Relaxed structures from a DFT study of atomic O adsorbed on amorphous SiO2 with 2.1 OSiMe3 and 2.1 OH per nm²

They can include metastable forms and reference structures, such as a clean host or a free molecule. Learned potentials proposed many of the starting structures, and made any amorphous part.

A slab (C9H36O61Si32), relaxed in r2SCAN+rVV10 with the first 34 atoms held:
138
Lattice="12.0481 0 0 -0.1842 12.0409 0 0 0 31" pbc="T T F"
H 6.495 8.504 5
H 1.397 2.37 5.221
H 5.891 4.253 5.189
H 11.44 11.547 5.236
O 0.269 11.591 5.618
O 0.771 2.226 5.933
O 8.161 3.645 6.092
H 10.633 4.226 6.212
Si 6.606 3.958 6.436
Si 6.571 8.685 6.449
Si 0.771 0.764 6.654
O 7.192 10.182 6.744
H 2.94 4.14 6.884
Si 9.444 3.98 7.027
O 5.941 2.668 7.147
O 7.549 7.546 7.092
O 5.076 8.57 7.086
O 2.237 0.405 7.21
O 6.488 5.182 7.481
O 9.145 0.083 7.704
O 11.695 0.874 7.784
O 9.067 5.368 7.81
O 3.884 10.753 7.875
O 9.703 2.679 7.951
Si 7.654 6.183 7.968
Si 7.948 10.878 8
Si 3.326 0.06 8.346
Si 10.2 1.178 8.301
Si 4.285 9.267 8.312
O 8.806 9.659 8.647
O 2.967 8.441 8.835
O 6.863 11.426 9.101
O 5.329 9.28 9.562
O 2.308 11.819 9.685
Si 3.016 4.293 8.33
O 3.038 5.89 8.44
O 4.475 1.159 8.661
Si 5.366 2.511 8.664
O 4.381 3.737 8.994
O 1.803 3.603 9.16
O 7.324 6.434 9.532
Si 2.864 7.012 9.557
O 6.546 2.619 9.786
O 10.336 1.091 9.909
O 1.415 6.769 10.241
Si 9.201 9.473 10.212
O 10.679 10.024 10.479
O 11.739 3.244 10.579
O 4.146 7.018 10.564
Si 1.307 3.313 10.68
O 9.007 7.965 10.725
Si 7.098 11.479 10.7
O 9.047 3.158 10.811
Si 10.458 2.338 10.95
Si 4.966 8.392 10.908
Si 7.601 2.434 11.003
Si 7.666 7.076 10.971
Si 2.012 0.288 11.142
O 7.927 0.853 11.076
O 8.176 10.357 11.104
O 1.982 1.923 11.225
O 0.321 11.827 11.378
O 6.411 7.987 11.502
O 1.697 4.58 11.645
Si 1.169 6.129 11.716
O 5.842 11.264 11.694
O 3.957 9.24 11.841
Si 11.404 10.615 11.798
O 7.96 6.013 12.137
O 11.696 6.181 12.274
O 0.229 9.369 12.338
O 2.763 11.616 12.267
O 10.727 1.81 12.449
O 7.06 2.786 12.492
O 1.951 7.197 12.676
O 10.303 11.243 12.839
Si 3.359 10.26 12.946
Si 1.15 8.472 13.33
H 7.961 10.283 13.294
Si 5.941 11.23 13.341
Si 10.246 0.691 13.511
Si 8.298 6.285 13.723
O 8.7 1.06 13.844
Si 7.291 1.86 13.825
H 4.562 3.988 13.813
Si 11.252 6.551 13.82
O 9.731 7.059 13.789
O 7.158 10.27 13.832
O 6.173 0.703 13.867
O 2.268 9.499 13.876
O 4.57 10.641 13.933
H 0.571 2.96 14.083
H 2.331 3.171 14.152
H 7.032 8.112 14.174
O 7.154 7.188 14.425
O 0.127 7.794 14.376
O 8.541 4.923 14.52
H 5.339 5.392 14.557
C 1.449 2.897 14.732
H 7.891 4.231 14.72
O 11.532 5.278 14.736
C 4.771 4.482 14.766
O 11.069 0.744 14.882
H 1.55 1.866 15.076
O 7.058 2.796 15.114
H 3.814 4.777 15.205
H 10.01 9.833 15.539
H 4.271 1.356 15.569
H 11.765 9.881 15.694
Si 5.68 3.356 15.931
O 1.345 3.766 15.855
H 10.321 3.059 16.245
Si 0.054 4.725 16.177
C 10.832 10.207 16.155
Si 10.949 0.008 16.379
C 4.634 1.908 16.437
H 8.493 0.014 16.542
H 1.496 6.641 16.743
C 10.675 3.826 16.937
H 1.284 0.158 16.976
H 3.763 2.268 16.993
C 9.303 0.433 17.146
H 5.183 1.211 17.074
H 9.846 4.521 17.093
H 6.981 5.114 17.061
H 10.761 9.709 17.127
H 9.128 1.504 17.247
C 0.682 6.106 17.235
H 0.471 1.678 17.344
C 0.361 0.593 17.368
C 6.359 4.278 17.391
H 11.938 6.826 17.451
H 10.918 3.355 17.891
H 6.967 3.626 18.022
H 5.552 4.686 18.004
H 9.05 12.023 18.14
H 1.055 5.721 18.187
H 0.271 0.282 18.412

A slab (C9H36O61Si32), relaxed in r2SCAN+rVV10 with the first 34 atoms held:
138
Lattice="12.0481 0 0 -0.1842 12.0409 0 0 0 31" pbc="T T F"
H 6.495 8.504 5
H 1.397 2.37 5.221
H 5.891 4.253 5.189
H 11.44 11.547 5.236
O 0.269 11.591 5.618
O 0.771 2.226 5.933
O 8.161 3.645 6.092
H 10.633 4.226 6.212
Si 6.606 3.958 6.436
Si 6.571 8.685 6.449
Si 0.771 0.764 6.654
O 7.192 10.182 6.744
H 2.94 4.14 6.884
Si 9.444 3.98 7.027
O 5.941 2.668 7.147
O 7.549 7.546 7.092
O 5.076 8.57 7.086
O 2.237 0.405 7.21
O 6.488 5.182 7.481
O 9.145 0.083 7.704
O 11.695 0.874 7.784
O 9.067 5.368 7.81
O 3.884 10.753 7.875
O 9.703 2.679 7.951
Si 7.654 6.183 7.968
Si 7.948 10.878 8
Si 3.326 0.06 8.346
Si 10.2 1.178 8.301
Si 4.285 9.267 8.312
O 8.806 9.659 8.647
O 2.967 8.441 8.835
O 6.863 11.426 9.101
O 5.329 9.28 9.562
O 2.308 11.819 9.685
Si 3.015 4.294 8.33
O 3.035 5.891 8.444
O 4.475 1.159 8.66
Si 5.364 2.512 8.662
O 4.379 3.737 8.994
O 1.799 3.607 9.161
O 7.325 6.437 9.532
Si 2.863 7.014 9.561
O 6.55 2.618 9.776
O 10.341 1.094 9.909
Si 9.201 9.475 10.212
O 1.417 6.773 10.253
O 10.679 10.03 10.475
O 11.744 3.246 10.592
O 4.147 7.02 10.567
Si 1.312 3.317 10.683
O 9.01 7.967 10.726
Si 7.098 11.481 10.699
O 9.05 3.16 10.806
Si 4.969 8.392 10.91
Si 10.46 2.34 10.954
Si 7.604 2.436 10.993
Si 7.671 7.075 10.972
Si 2.013 0.292 11.14
O 7.932 0.855 11.07
O 8.173 10.355 11.104
O 1.991 1.927 11.22
O 0.321 11.838 11.377
O 6.413 7.983 11.506
O 1.708 4.583 11.648
Si 1.178 6.131 11.729
O 5.84 11.27 11.691
O 3.961 9.242 11.843
Si 11.4 10.626 11.794
O 7.972 6.007 12.13
O 11.709 6.17 12.298
O 0.228 9.381 12.336
O 2.765 11.621 12.264
O 10.719 1.815 12.457
O 7.053 2.791 12.474
O 1.952 7.207 12.687
O 10.293 11.253 12.828
Si 3.361 10.266 12.945
Si 1.149 8.487 13.331
H 7.943 10.268 13.267
Si 5.937 11.24 13.338
Si 10.225 0.694 13.513
H 4.555 3.725 13.473
Si 8.322 6.237 13.72
O 8.68 1.071 13.842
Si 7.274 1.875 13.814
Si 11.265 6.554 13.841
O 9.738 7.039 13.797
O 7.157 10.286 13.83
O 6.156 0.716 13.856
O 2.267 9.511 13.876
O 4.569 10.647 13.933
H 2.39 2.796 13.986
H 0.623 2.954 13.958
H 5.334 5.222 13.998
H 7.01 8.017 14.207
C 4.736 4.372 14.335
O 0.123 7.819 14.38
O 8.6 4.856 14.47
O 7.161 7.097 14.451
C 1.493 2.815 14.606
H 7.942 4.195 14.74
H 3.769 4.751 14.676
O 11.559 5.308 14.791
O 11.027 0.722 14.899
H 1.392 1.857 15.12
O 7.022 2.818 15.096
H 11.026 9.665 15.349
O 1.622 3.876 15.546
H 9.308 10.045 15.493
H 4.261 1.368 15.592
Si 5.576 3.463 15.722
C 10.282 10.15 15.98
Si 0.357 4.764 16.094
Si 10.67 11.93 16.342
C 4.545 2.067 16.381
H 10.79 2.978 16.382
H 1.853 6.684 16.457
H 1.055 11.649 16.65
H 8.511 0.558 16.715
H 6.716 5.44 16.669
H 3.629 2.471 16.82
H 10.232 9.586 16.916
C 11.186 3.752 17.043
C 6.119 4.618 17.069
C 1.108 6.154 17.054
C 0.432 0.07 17.224
H 5.079 1.507 17.152
C 9.426 0.588 17.313
H 0.692 1.119 17.382
H 10.341 4.366 17.361
H 0.351 6.878 17.363
H 9.577 1.614 17.646
H 5.248 5.053 17.564
H 6.709 4.094 17.824
H 11.62 3.273 17.923
H 1.602 5.776 17.952
H 0.218 11.624 18.202
H 9.072 12.009 18.198

A slab (C9H36O61Si32), relaxed in r2SCAN+rVV10 with the first 34 atoms held:
138
Lattice="12.0481 0 0 -0.1842 12.0409 0 0 0 31" pbc="T T F"
H 6.495 8.504 5
H 1.397 2.37 5.221
H 5.891 4.253 5.189
H 11.44 11.547 5.236
O 0.269 11.591 5.618
O 0.771 2.226 5.933
O 8.161 3.645 6.092
H 10.633 4.226 6.212
Si 6.606 3.958 6.436
Si 6.571 8.685 6.449
Si 0.771 0.764 6.654
O 7.192 10.182 6.744
H 2.94 4.14 6.884
Si 9.444 3.98 7.027
O 5.941 2.668 7.147
O 7.549 7.546 7.092
O 5.076 8.57 7.086
O 2.237 0.405 7.21
O 6.488 5.182 7.481
O 9.145 0.083 7.704
O 11.695 0.874 7.784
O 9.067 5.368 7.81
O 3.884 10.753 7.875
O 9.703 2.679 7.951
Si 7.654 6.183 7.968
Si 7.948 10.878 8
Si 3.326 0.06 8.346
Si 10.2 1.178 8.301
Si 4.285 9.267 8.312
O 8.806 9.659 8.647
O 2.967 8.441 8.835
O 6.863 11.426 9.101
O 5.329 9.28 9.562
O 2.308 11.819 9.685
Si 3.014 4.296 8.331
O 3.023 5.893 8.452
O 4.474 1.161 8.661
Si 5.365 2.514 8.667
O 4.382 3.742 8.991
O 1.802 3.607 9.163
O 7.322 6.433 9.532
Si 2.859 7.018 9.568
O 6.533 2.619 9.805
O 10.335 1.089 9.906
Si 9.204 9.468 10.209
O 1.416 6.787 10.269
O 10.69 10.006 10.458
O 11.733 3.25 10.567
O 4.144 7.022 10.571
Si 1.3 3.316 10.68
O 9.007 7.961 10.724
Si 7.103 11.475 10.701
O 9.043 3.161 10.797
Si 10.455 2.342 10.939
Si 4.966 8.395 10.91
Si 7.604 2.431 11.011
Si 7.665 7.075 10.971
Si 2.012 0.294 11.139
O 7.932 0.851 11.073
O 8.185 10.356 11.101
O 1.979 1.929 11.222
O 0.32 11.831 11.355
O 6.411 7.989 11.501
O 1.679 4.583 11.653
Si 1.158 6.135 11.736
O 5.85 11.263 11.7
O 3.957 9.243 11.844
Si 11.422 10.602 11.768
O 7.955 6.012 12.139
O 11.686 6.194 12.296
O 0.269 9.364 12.295
O 2.758 11.62 12.265
O 10.722 1.808 12.433
O 7.106 2.766 12.521
O 1.943 7.18 12.72
O 10.324 11.217 12.814
Si 3.356 10.267 12.947
Si 1.149 8.482 13.335
H 7.969 10.271 13.346
Si 5.945 11.221 13.346
Si 10.289 0.666 13.488
Si 8.284 6.291 13.726
Si 7.349 1.819 13.838
Si 11.233 6.58 13.839
O 9.709 7.077 13.797
O 7.139 10.234 13.838
O 6.202 0.69 13.885
O 8.739 0.987 13.851
O 2.269 9.505 13.882
O 4.564 10.65 13.934
H 4.506 3.811 14.066
H 1.955 3.628 14.218
H 7.014 8.112 14.185
O 7.127 7.182 14.42
O 0.089 7.85 14.374
O 8.543 4.938 14.531
H 5.405 5.236 14.616
H 7.933 4.203 14.694
O 11.173 0.732 14.815
H 0.708 2.495 14.764
O 11.509 5.329 14.789
C 4.844 4.359 14.949
O 7.176 2.744 15.144
C 1.404 3.27 15.091
H 10.674 9.7 15.37
H 3.956 4.723 15.471
H 9.104 10.431 15.73
H 2.126 2.814 15.772
H 2.241 6.412 15.764
H 4.438 1.266 15.878
Si 0.49 4.66 15.888
Si 5.867 3.285 16.066
C 10.137 10.336 16.077
H 1.252 11.282 16.131
Si 10.94 12.002 16.299
C 1.607 5.992 16.548
C 4.924 1.811 16.689
H 9.787 5.006 16.915
C 0.657 11.843 16.857
H 1.299 0.786 16.981
H 9.118 1.181 17.044
H 1.035 6.817 16.977
H 10.105 9.805 17.033
O 11.617 4.038 17.09
H 7.171 5.121 17.062
H 5.583 1.113 17.213
H 2.259 5.592 17.329
C 10.122 1.022 17.447
H 4.153 2.128 17.396
C 6.625 4.259 17.451
H 10.601 1.995 17.562
C 10.546 4.775 17.667
H 0.722 11.321 17.815
H 7.32 3.647 18.03
H 5.855 4.63 18.131
H 10.902 5.708 18.119
H 10.022 0.56 18.432
H 10.097 4.163 18.45

A slab (C9H36O61Si32), relaxed in r2SCAN+rVV10 with the first 34 atoms held:
138
Lattice="12.0481 0 0 -0.1842 12.0409 0 0 0 31" pbc="T T F"
H 6.495 8.504 5
H 1.397 2.37 5.221
H 5.891 4.253 5.189
H 11.44 11.547 5.236
O 0.269 11.591 5.618
O 0.771 2.226 5.933
O 8.161 3.645 6.092
H 10.633 4.226 6.212
Si 6.606 3.958 6.436
Si 6.571 8.685 6.449
Si 0.771 0.764 6.654
O 7.192 10.182 6.744
H 2.94 4.14 6.884
Si 9.444 3.98 7.027
O 5.941 2.668 7.147
O 7.549 7.546 7.092
O 5.076 8.57 7.086
O 2.237 0.405 7.21
O 6.488 5.182 7.481
O 9.145 0.083 7.704
O 11.695 0.874 7.784
O 9.067 5.368 7.81
O 3.884 10.753 7.875
O 9.703 2.679 7.951
Si 7.654 6.183 7.968
Si 7.948 10.878 8
Si 3.326 0.06 8.346
Si 10.2 1.178 8.301
Si 4.285 9.267 8.312
O 8.806 9.659 8.647
O 2.967 8.441 8.835
O 6.863 11.426 9.101
O 5.329 9.28 9.562
O 2.308 11.819 9.685
Si 3.013 4.295 8.331
O 3.02 5.891 8.451
O 4.474 1.162 8.661
Si 5.364 2.514 8.666
O 4.381 3.743 8.99
O 1.803 3.6 9.16
O 7.324 6.43 9.534
Si 2.857 7.017 9.566
O 6.535 2.622 9.8
O 10.334 1.088 9.906
Si 9.203 9.47 10.211
O 1.412 6.788 10.265
O 10.687 10.009 10.47
O 11.733 3.25 10.565
O 4.143 7.02 10.568
Si 1.3 3.313 10.677
O 9.006 7.962 10.724
Si 7.101 11.476 10.7
O 9.044 3.161 10.798
Si 10.455 2.342 10.938
Si 4.965 8.393 10.909
Si 7.603 2.434 11.007
Si 7.665 7.075 10.972
Si 2.012 0.289 11.141
O 7.928 0.853 11.072
O 8.185 10.359 11.103
O 1.975 1.925 11.222
O 0.323 11.822 11.365
O 6.41 7.99 11.499
O 1.681 4.583 11.646
Si 1.158 6.133 11.731
O 5.848 11.262 11.699
O 3.955 9.24 11.843
Si 11.419 10.6 11.784
O 7.955 6.018 12.146
O 11.687 6.189 12.297
O 0.255 9.357 12.315
O 2.761 11.617 12.267
O 10.726 1.81 12.431
O 7.098 2.775 12.513
O 1.946 7.178 12.713
O 10.326 11.224 12.832
Si 3.357 10.262 12.948
Si 1.15 8.473 13.341
H 7.975 10.293 13.339
Si 5.944 11.224 13.345
Si 10.281 0.678 13.493
Si 8.276 6.316 13.732
O 8.728 0.999 13.839
Si 7.335 1.828 13.831
Si 11.232 6.569 13.841
O 9.714 7.08 13.8
O 7.149 10.249 13.839
O 6.193 0.695 13.877
O 2.27 9.499 13.882
O 4.568 10.644 13.933
H 1.996 3.693 14.154
H 4.527 3.952 14.152
H 7.027 8.163 14.161
O 7.13 7.234 14.407
O 0.105 7.822 14.386
H 0.747 2.508 14.57
O 8.502 4.972 14.564
H 7.892 4.231 14.687
O 11.148 0.762 14.831
H 5.423 5.325 14.825
O 11.484 5.304 14.781
C 1.421 3.263 14.977
O 7.156 2.754 15.133
C 4.859 4.424 15.081
H 2.122 2.763 15.649
H 3.966 4.742 15.625
H 9.583 10.152 15.701
H 4.408 1.277 15.803
Si 0.46 4.577 15.846
H 11.316 9.84 15.781
H 2.179 6.358 15.874
Si 5.872 3.255 16.108
C 10.494 10.371 16.265
Si 10.989 0.163 16.384
C 4.9 1.766 16.645
C 1.529 5.888 16.617
H 1.39 0.162 16.696
H 8.589 0.622 16.781
H 9.568 2.08 16.99
O 11.579 3.847 16.983
H 9.773 4.87 16.975
H 5.541 1.028 17.133
H 0.929 6.683 17.066
C 9.531 1.006 17.18
H 7.237 4.983 17.211
C 0.532 0.528 17.265
H 10.366 9.94 17.262
H 0.644 1.603 17.417
H 4.129 2.06 17.364
H 2.165 5.462 17.398
C 6.664 4.116 17.548
C 10.562 4.566 17.669
H 7.339 3.446 18.084
H 0.549 0.042 18.244
H 10.965 5.456 18.166
H 9.527 0.848 18.261
H 5.907 4.469 18.253
H 10.137 3.911 18.43

A slab (C9H36O61Si32), relaxed in r2SCAN+rVV10 with the first 34 atoms held:
138
Lattice="12.0481 0 0 -0.1842 12.0409 0 0 0 31" pbc="T T F"
H 6.495 8.504 5
H 1.397 2.37 5.221
H 5.891 4.253 5.189
H 11.44 11.547 5.236
O 0.269 11.591 5.618
O 0.771 2.226 5.933
O 8.161 3.645 6.092
H 10.633 4.226 6.212
Si 6.606 3.958 6.436
Si 6.571 8.685 6.449
Si 0.771 0.764 6.654
O 7.192 10.182 6.744
H 2.94 4.14 6.884
Si 9.444 3.98 7.027
O 5.941 2.668 7.147
O 7.549 7.546 7.092
O 5.076 8.57 7.086
O 2.237 0.405 7.21
O 6.488 5.182 7.481
O 9.145 0.083 7.704
O 11.695 0.874 7.784
O 9.067 5.368 7.81
O 3.884 10.753 7.875
O 9.703 2.679 7.951
Si 7.654 6.183 7.968
Si 7.948 10.878 8
Si 3.326 0.06 8.346
Si 10.2 1.178 8.301
Si 4.285 9.267 8.312
O 8.806 9.659 8.647
O 2.967 8.441 8.835
O 6.863 11.426 9.101
O 5.329 9.28 9.562
O 2.308 11.819 9.685
Si 2.987 4.285 8.338
O 2.987 5.881 8.48
O 4.474 1.159 8.662
Si 5.356 2.517 8.657
O 4.357 3.731 8.995
O 1.769 3.579 9.156
O 7.323 6.438 9.531
Si 2.854 7.022 9.585
O 6.559 2.639 9.746
O 10.302 1.071 9.906
Si 9.225 9.478 10.205
O 1.428 6.794 10.323
O 10.742 9.94 10.433
O 11.717 3.197 10.623
O 4.151 7.029 10.573
Si 1.285 3.285 10.681
O 9.004 7.977 10.723
Si 7.124 11.487 10.712
O 9.038 3.148 10.867
Si 4.971 8.405 10.913
Si 10.428 2.291 10.975
Si 7.565 2.463 11.002
Si 7.663 7.094 10.964
Si 2.018 0.281 11.136
O 7.874 0.888 11.121
O 8.266 10.427 11.09
O 1.977 1.908 11.225
O 0.335 11.788 11.319
O 6.419 8.015 11.494
O 1.695 4.544 11.643
Si 11.538 10.483 11.721
O 5.889 11.227 11.73
Si 1.188 6.09 11.772
O 3.965 9.246 11.857
O 7.944 6.038 12.138
O 0.445 9.261 12.162
O 11.72 6.13 12.348
O 2.749 11.614 12.275
O 10.685 1.684 12.444
O 6.909 2.892 12.419
O 2.002 7.088 12.783
O 10.539 11.035 12.89
Si 3.369 10.271 12.956
H 3.953 3.423 13.134
Si 1.22 8.425 13.322
Si 5.959 11.271 13.376
Si 10.508 0.494 13.505
Si 8.227 6.366 13.724
O 9.706 7.039 13.807
O 8.894 0.458 13.937
O 6.231 0.758 13.857
H 3.67 1.86 13.914
Si 7.007 2.161 13.87
Si 11.236 6.567 13.863
O 2.303 9.476 13.896
O 4.557 10.717 13.935
O 7.087 10.266 13.971
H 7.974 10.638 14.031
C 3.657 2.942 14.07
H 7.094 8.304 14.127
H 2.622 3.233 14.266
O 0.09 7.868 14.333
O 8.57 1.828 14.385
O 7.127 7.363 14.353
O 8.282 4.997 14.56
O 11.443 0.724 14.779
H 7.473 4.553 14.854
O 11.492 5.36 14.877
H 4.9 5.849 14.896
O 6.368 3.143 14.967
H 10.888 9.678 15.379
Si 4.782 3.443 15.463
C 4.721 5.266 15.802
H 1.635 11.112 15.806
H 0.716 2.921 16.035
H 9.445 10.479 16.026
H 3.748 5.565 16.199
C 10.521 10.337 16.166
Si 11.407 11.974 16.249
H 1.864 4.227 16.339
H 1.874 0.698 16.493
Si 11.611 5.056 16.504
H 5.478 5.561 16.532
C 1.181 11.774 16.547
H 9.619 3.596 16.554
C 0.918 3.79 16.665
H 4.616 1.353 16.758
C 4.515 2.417 16.988
H 0.994 7.023 17.016
C 9.983 4.438 17.145
H 9.229 5.226 17.091
H 10.648 9.813 17.118
H 11.336 7.406 17.228
H 9.728 1.151 17.306
H 3.518 2.575 17.405
C 0.042 6.63 17.379
H 1.376 11.349 17.534
C 10.772 0.959 17.564
H 11.261 1.919 17.715
H 1.046 3.45 17.695
H 5.247 2.667 17.759
H 10.072 4.119 18.186
H 10.786 0.419 18.515
H 0.133 6.46 18.455

A slab (C9H36O61Si32), relaxed in r2SCAN+rVV10 with the first 34 atoms held:
138
Lattice="12.0481 0 0 -0.1842 12.0409 0 0 0 31" pbc="T T F"
H 6.495 8.504 5
H 1.397 2.37 5.221
H 5.891 4.253 5.189
H 11.44 11.547 5.236
O 0.269 11.591 5.618
O 0.771 2.226 5.933
O 8.161 3.645 6.092
H 10.633 4.226 6.212
Si 6.606 3.958 6.436
Si 6.571 8.685 6.449
Si 0.771 0.764 6.654
O 7.192 10.182 6.744
H 2.94 4.14 6.884
Si 9.444 3.98 7.027
O 5.941 2.668 7.147
O 7.549 7.546 7.092
O 5.076 8.57 7.086
O 2.237 0.405 7.21
O 6.488 5.182 7.481
O 9.145 0.083 7.704
O 11.695 0.874 7.784
O 9.067 5.368 7.81
O 3.884 10.753 7.875
O 9.703 2.679 7.951
Si 7.654 6.183 7.968
Si 7.948 10.878 8
Si 3.326 0.06 8.346
Si 10.2 1.178 8.301
Si 4.285 9.267 8.312
O 8.806 9.659 8.647
O 2.967 8.441 8.835
O 6.863 11.426 9.101
O 5.329 9.28 9.562
O 2.308 11.819 9.685
Si 2.987 4.286 8.338
O 2.987 5.881 8.48
O 4.474 1.159 8.662
Si 5.356 2.517 8.657
O 4.357 3.731 8.995
O 1.77 3.579 9.156
O 7.323 6.438 9.531
Si 2.854 7.022 9.585
O 6.559 2.639 9.745
O 10.301 1.071 9.906
Si 9.225 9.478 10.205
O 1.428 6.794 10.323
O 10.742 9.939 10.433
O 11.717 3.197 10.623
O 4.151 7.03 10.574
Si 1.285 3.285 10.68
O 9.004 7.976 10.723
Si 7.124 11.487 10.712
O 9.038 3.148 10.867
Si 4.971 8.405 10.913
Si 10.428 2.291 10.975
Si 7.566 2.463 11.001
Si 7.663 7.094 10.965
Si 2.018 0.281 11.136
O 7.875 0.888 11.121
O 8.266 10.426 11.09
O 1.976 1.909 11.225
O 0.335 11.788 11.319
O 6.418 8.015 11.494
O 1.694 4.545 11.643
Si 11.538 10.483 11.721
O 5.889 11.228 11.73
Si 1.188 6.09 11.772
O 3.966 9.247 11.858
O 7.944 6.039 12.14
O 0.446 9.261 12.162
O 11.72 6.131 12.349
O 2.749 11.615 12.275
O 10.685 1.684 12.443
O 6.909 2.892 12.418
O 2.003 7.089 12.783
O 10.539 11.034 12.891
Si 3.369 10.273 12.956
H 3.961 3.478 13.135
Si 1.221 8.425 13.322
Si 5.96 11.273 13.376
Si 10.509 0.494 13.504
Si 8.228 6.37 13.725
O 9.707 7.045 13.806
O 8.896 0.458 13.936
O 6.232 0.76 13.859
H 3.679 1.899 13.881
Si 7.009 2.162 13.87
Si 11.236 6.569 13.863
O 2.304 9.476 13.896
O 4.557 10.719 13.935
O 7.087 10.267 13.971
H 7.975 10.639 14.033
C 3.664 2.977 14.06
H 7.094 8.307 14.125
H 2.629 3.262 14.261
O 0.091 7.868 14.333
O 8.573 1.829 14.382
O 7.128 7.366 14.354
O 8.286 5.002 14.562
O 11.445 0.725 14.778
H 7.478 4.554 14.852
O 11.489 5.362 14.877
H 4.937 5.862 14.935
O 6.373 3.146 14.966
H 10.898 9.676 15.383
Si 4.788 3.449 15.464
C 4.739 5.267 15.829
H 1.646 11.114 15.793
H 0.731 2.932 16.04
H 9.458 10.478 16.035
H 3.765 5.571 16.218
C 10.535 10.337 16.171
Si 11.419 11.974 16.246
H 1.868 4.248 16.343
H 1.886 0.704 16.47
H 9.627 3.58 16.542
Si 11.607 5.057 16.505
C 1.195 11.779 16.533
H 5.49 5.543 16.574
H 4.602 1.34 16.724
C 0.925 3.804 16.668
C 4.509 2.401 16.971
H 0.967 7.038 17.027
C 9.982 4.422 17.139
H 9.222 5.204 17.087
H 10.667 9.815 17.123
H 11.304 7.403 17.229
H 9.745 1.145 17.319
H 3.513 2.56 17.389
C 0.018 6.635 17.384
H 1.398 11.36 17.521
C 10.792 0.957 17.568
H 11.279 1.919 17.716
H 5.242 2.632 17.748
H 1.054 3.466 17.699
H 10.071 4.098 18.179
H 10.816 0.417 18.519
H 0.104 6.464 18.46

A slab (C9H36O61Si32), relaxed in r2SCAN+rVV10 with the first 34 atoms held:
138
Lattice="12.0481 0 0 -0.1842 12.0409 0 0 0 31" pbc="T T F"
H 6.495 8.504 5
H 1.397 2.37 5.221
H 5.891 4.253 5.189
H 11.44 11.547 5.236
O 0.269 11.591 5.618
O 0.771 2.226 5.933
O 8.161 3.645 6.092
H 10.633 4.226 6.212
Si 6.606 3.958 6.436
Si 6.571 8.685 6.449
Si 0.771 0.764 6.654
O 7.192 10.182 6.744
H 2.94 4.14 6.884
Si 9.444 3.98 7.027
O 5.941 2.668 7.147
O 7.549 7.546 7.092
O 5.076 8.57 7.086
O 2.237 0.405 7.21
O 6.488 5.182 7.481
O 9.145 0.083 7.704
O 11.695 0.874 7.784
O 9.067 5.368 7.81
O 3.884 10.753 7.875
O 9.703 2.679 7.951
Si 7.654 6.183 7.968
Si 7.948 10.878 8
Si 3.326 0.06 8.346
Si 10.2 1.178 8.301
Si 4.285 9.267 8.312
O 8.806 9.659 8.647
O 2.967 8.441 8.835
O 6.863 11.426 9.101
O 5.329 9.28 9.562
O 2.308 11.819 9.685
Si 3.013 4.295 8.33
O 3.021 5.891 8.45
O 4.474 1.162 8.661
Si 5.364 2.514 8.666
O 4.381 3.743 8.991
O 1.803 3.601 9.16
O 7.325 6.43 9.534
Si 2.857 7.017 9.566
O 6.534 2.622 9.801
O 10.334 1.088 9.906
Si 9.203 9.47 10.211
O 1.412 6.787 10.264
O 10.687 10.009 10.47
O 11.733 3.25 10.564
O 4.143 7.02 10.568
Si 1.3 3.313 10.677
O 9.006 7.963 10.724
Si 7.102 11.477 10.7
O 9.044 3.162 10.797
Si 10.455 2.343 10.937
Si 4.965 8.393 10.909
Si 7.603 2.434 11.007
Si 7.665 7.075 10.972
Si 2.012 0.29 11.14
O 7.928 0.854 11.072
O 8.185 10.359 11.103
O 1.975 1.925 11.222
O 0.324 11.822 11.365
O 6.41 7.99 11.499
O 1.681 4.583 11.646
Si 1.157 6.133 11.731
O 5.848 11.262 11.698
O 3.956 9.241 11.843
Si 11.419 10.6 11.784
O 7.955 6.018 12.146
O 11.687 6.19 12.295
O 0.255 9.357 12.314
O 2.761 11.617 12.267
O 10.726 1.81 12.431
O 7.099 2.775 12.514
O 1.946 7.178 12.713
O 10.327 11.224 12.833
Si 3.357 10.262 12.948
Si 1.15 8.473 13.341
H 7.975 10.293 13.337
Si 5.944 11.224 13.344
Si 10.282 0.678 13.493
Si 8.275 6.317 13.733
O 8.729 0.998 13.839
Si 7.337 1.827 13.832
Si 11.233 6.569 13.84
O 9.714 7.079 13.801
O 7.149 10.249 13.838
O 6.193 0.695 13.877
O 2.27 9.499 13.882
O 4.568 10.644 13.933
H 2.002 3.694 14.161
H 4.529 3.967 14.187
H 7.028 8.166 14.161
O 7.13 7.237 14.406
O 0.105 7.822 14.385
H 0.755 2.508 14.579
O 8.499 4.974 14.566
H 7.888 4.232 14.688
O 11.149 0.765 14.831
O 11.487 5.304 14.778
H 5.432 5.329 14.871
C 1.427 3.266 14.985
O 7.158 2.752 15.134
C 4.866 4.427 15.119
H 2.128 2.77 15.659
H 3.977 4.741 15.671
H 9.567 10.164 15.707
H 4.411 1.272 15.801
Si 0.463 4.582 15.848
H 11.299 9.84 15.773
H 2.183 6.361 15.876
Si 5.883 3.242 16.125
C 10.485 10.376 16.264
Si 10.991 0.166 16.383
C 4.909 1.748 16.647
C 1.529 5.896 16.617
H 1.392 0.152 16.687
H 8.595 0.635 16.789
H 9.581 2.09 16.989
O 11.581 3.854 16.986
H 9.784 4.895 16.981
H 5.552 1 17.119
H 0.928 6.693 17.059
C 9.54 1.017 17.183
H 7.262 4.948 17.242
C 0.538 0.521 17.26
H 10.362 9.945 17.261
H 0.657 1.595 17.413
H 4.144 2.033 17.375
H 2.16 5.473 17.403
C 6.686 4.081 17.572
C 10.569 4.579 17.674
H 7.36 3.4 18.096
H 0.557 0.034 18.238
H 10.98 5.461 18.177
H 9.539 0.863 18.265
H 5.935 4.43 18.285
H 10.136 3.924 18.43
